Relaxed structures: F-43m BAs(110) on Pm-3m BaSnO3(110)

3 cells of BAs(110) on 2 of BaSnO3(110), with [1-1-2] along [1-10]; the film is strained by −0.4% and −0.4% in the plane and +0.3% along its normal. The learned potential PET-MAD placed the film on the substrate, for up to three pairs of terminations. DFT then relaxed up to 6 Å on each side of the interface, with the rest of the substrate held and the rest of the film rigid, and the same atoms of each slab alone.

The interface (42 As, 42 B, 14 Ba, 42 O and 14 Sn atoms), relaxed in r2SCAN+rVV10:
154
Lattice="0 5.8312 0 -8.2465 0 0 0 0 57.6" pbc="T T F"
O -6.184 4.471 7.064
O -2.061 4.471 7.064
Ba -8.245 5.684 8.073
Ba -4.122 5.684 8.073
O -8.245 2.621 8.217
O -4.122 2.621 8.217
Sn -6.183 2.974 8.314
Sn -2.06 2.974 8.314
O -6.185 1.304 9.512
O -2.061 1.304 9.512
O -6.188 4.23 9.885
O -2.065 4.23 9.885
O -4.124 0.017 11.144
O -0.001 0.017 11.144
Sn -6.185 5.826 11.148
Sn -2.062 5.826 11.148
Ba -4.126 2.889 11.194
Ba -0.003 2.889 11.194
O -6.185 1.458 12.617
O -2.062 1.458 12.617
O -6.185 4.373 12.617
O -2.062 4.373 12.617
Ba -4.123 0 14.074
Ba 0 0 14.074
Sn -6.185 2.916 14.074
O -4.123 2.916 14.074
Sn -2.062 2.916 14.074
O 0 2.916 14.074
O -6.185 1.458 15.532
O -2.062 1.458 15.532
O -6.185 4.373 15.532
O -2.062 4.373 15.532
Sn -6.185 0 16.99
O -4.123 0 16.99
Sn -2.062 0 16.99
O 0 0 16.99
Ba -4.123 2.916 16.99
Ba 0 2.916 16.99
O -6.185 1.458 18.448
O -2.062 1.458 18.448
O -6.185 4.373 18.448
O -2.062 4.373 18.448
Ba -4.123 0 19.906
Ba 0 0 19.906
Sn -6.185 2.916 19.906
O -4.123 2.916 19.906
Sn -2.062 2.916 19.906
O 0 2.916 19.906
O -6.185 1.458 21.363
O -2.062 1.458 21.363
O -6.185 4.373 21.363
O -2.062 4.373 21.363
O -4.128 5.821 22.746
Sn -2.074 0.007 22.828
O -0.003 0.011 22.834
Ba -4.103 2.911 22.836
Ba -0.036 2.919 22.808
Sn -6.182 5.825 22.793
O -6.117 1.391 24.335
O -2.167 1.494 24.286
O -6.127 4.35 24.252
O -2.111 4.422 24.361
O -0.015 2.83 25.47
Ba -4.13 5.787 25.546
Ba 0 0.013 25.592
Sn -6.232 2.941 25.741
O -4.157 2.904 25.886
Sn -2.04 2.852 25.909
O -1.824 1.067 27.075
O -6.583 4.547 27.125
B -2.025 0.396 28.299
B -7.278 4.098 28.259
As -1.235 4.215 28.283
As -6.738 2.113 28.406
As -4.059 0.206 28.546
B -4.808 1.998 28.852
B -1.879 3.206 30.028
B -7.448 1.149 30.111
As -1.242 1.235 30.057
As -3.937 3.219 30.131
As -6.763 5.055 30.1
B -4.721 5.095 30.201
As -3.991 0.249 31.825
B -1.929 0.263 31.767
As -6.737 2.175 31.778
B -4.673 2.18 31.805
B -7.44 4.112 31.785
As -1.24 4.145 31.771
B -7.426 1.217 33.478
As -1.242 1.214 33.477
As -3.991 3.158 33.477
B -1.928 3.16 33.478
As -6.74 5.101 33.477
B -4.677 5.104 33.478
As -3.991 0.242 35.172
B -1.928 0.245 35.172
As -6.74 2.186 35.172
B -4.677 2.188 35.172
B -7.426 4.132 35.172
As -1.242 4.129 35.172
B -7.426 1.217 36.867
As -1.242 1.214 36.867
As -3.991 3.158 36.867
B -1.928 3.16 36.867
As -6.74 5.101 36.867
B -4.677 5.104 36.867
As -3.991 0.242 38.562
B -1.928 0.245 38.562
As -6.74 2.186 38.562
B -4.677 2.188 38.562
B -7.426 4.132 38.562
As -1.242 4.129 38.562
B -7.426 1.217 40.257
As -1.242 1.214 40.257
As -3.991 3.158 40.257
B -1.928 3.16 40.257
As -6.74 5.101 40.257
B -4.677 5.104 40.257
As -3.991 0.242 41.952
B -1.928 0.245 41.952
As -6.74 2.186 41.952
B -4.677 2.188 41.952
B -7.426 4.132 41.952
As -1.242 4.129 41.952
B -7.426 1.217 43.647
As -1.242 1.214 43.647
As -3.991 3.158 43.647
B -1.928 3.16 43.647
As -6.74 5.101 43.647
B -4.677 5.104 43.647
As -3.991 0.242 45.342
B -1.928 0.245 45.342
As -6.74 2.186 45.342
B -4.677 2.188 45.342
B -7.426 4.132 45.342
As -1.242 4.129 45.342
B -7.428 1.211 47.017
As -1.245 1.209 47.036
As -3.994 3.153 47.036
B -1.93 3.155 47.017
As -6.743 5.097 47.036
B -4.679 5.099 47.017
B -1.931 0.243 48.743
As -3.98 0.262 48.724
As -6.729 2.205 48.724
B -4.68 2.187 48.743
B -7.429 4.13 48.743
As -1.231 4.149 48.724
B -7.589 0.995 50.046
B -2.091 2.938 50.046
B -4.84 4.882 50.046
As -1.294 1.15 50.578
As -4.043 3.093 50.578
As -6.791 5.037 50.578

The strained slab of F-43m BAs(110) alone (42 As and 42 B atoms), relaxed in r2SCAN+rVV10:
84
Lattice="0 5.8312 0 -8.2465 0 0 0 0 35.84" pbc="T T F"
As -4.08 0.163 6.742
As -6.828 2.107 6.742
As -1.331 4.051 6.742
B -2.128 0.009 7.283
B -4.877 1.952 7.283
B -7.626 3.896 7.284
B -7.459 1.214 8.594
As -1.264 1.229 8.605
As -4.013 3.173 8.605
B -1.962 3.158 8.594
As -6.762 5.117 8.606
B -4.71 5.102 8.594
As -4.026 0.239 10.289
B -1.966 0.237 10.311
As -6.774 2.183 10.289
B -4.714 2.181 10.311
B -7.464 4.124 10.311
As -1.277 4.127 10.289
B -7.458 1.217 11.988
As -1.274 1.214 11.988
As -4.023 3.158 11.988
B -1.96 3.161 11.988
As -6.772 5.102 11.988
B -4.709 5.104 11.988
As -4.023 0.242 13.683
B -1.96 0.245 13.683
As -6.772 2.186 13.683
B -4.709 2.189 13.683
B -7.458 4.133 13.683
As -1.274 4.13 13.683
B -7.458 1.217 15.378
As -1.274 1.214 15.378
As -4.023 3.158 15.378
B -1.96 3.161 15.378
As -6.772 5.102 15.378
B -4.709 5.104 15.378
As -4.023 0.242 17.073
B -1.96 0.245 17.073
As -6.772 2.186 17.073
B -4.709 2.189 17.073
B -7.458 4.133 17.073
As -1.274 4.13 17.073
B -7.458 1.217 18.768
As -1.274 1.214 18.768
As -4.023 3.158 18.768
B -1.96 3.161 18.768
As -6.772 5.102 18.768
B -4.709 5.104 18.768
As -4.023 0.242 20.463
B -1.96 0.245 20.463
As -6.772 2.186 20.463
B -4.709 2.189 20.463
B -7.458 4.133 20.463
As -1.274 4.13 20.463
B -7.458 1.217 22.158
As -1.274 1.214 22.157
As -4.023 3.158 22.157
B -1.96 3.161 22.158
As -6.772 5.102 22.157
B -4.709 5.104 22.158
As -4.023 0.242 23.852
B -1.96 0.245 23.852
As -6.772 2.186 23.852
B -4.709 2.189 23.852
B -7.458 4.133 23.852
As -1.274 4.13 23.852
B -7.46 1.212 25.528
As -1.277 1.21 25.547
As -4.026 3.153 25.547
B -1.962 3.155 25.528
As -6.774 5.097 25.547
B -4.711 5.099 25.528
As -4.012 0.262 27.234
As -6.761 2.206 27.234
As -1.263 4.15 27.234
B -1.963 0.243 27.254
B -4.712 2.187 27.254
B -7.461 4.131 27.254
B -7.621 0.995 28.556
B -2.123 2.939 28.556
B -4.872 4.883 28.556
As -1.326 1.15 29.089
As -4.074 3.094 29.089
As -6.823 5.038 29.089
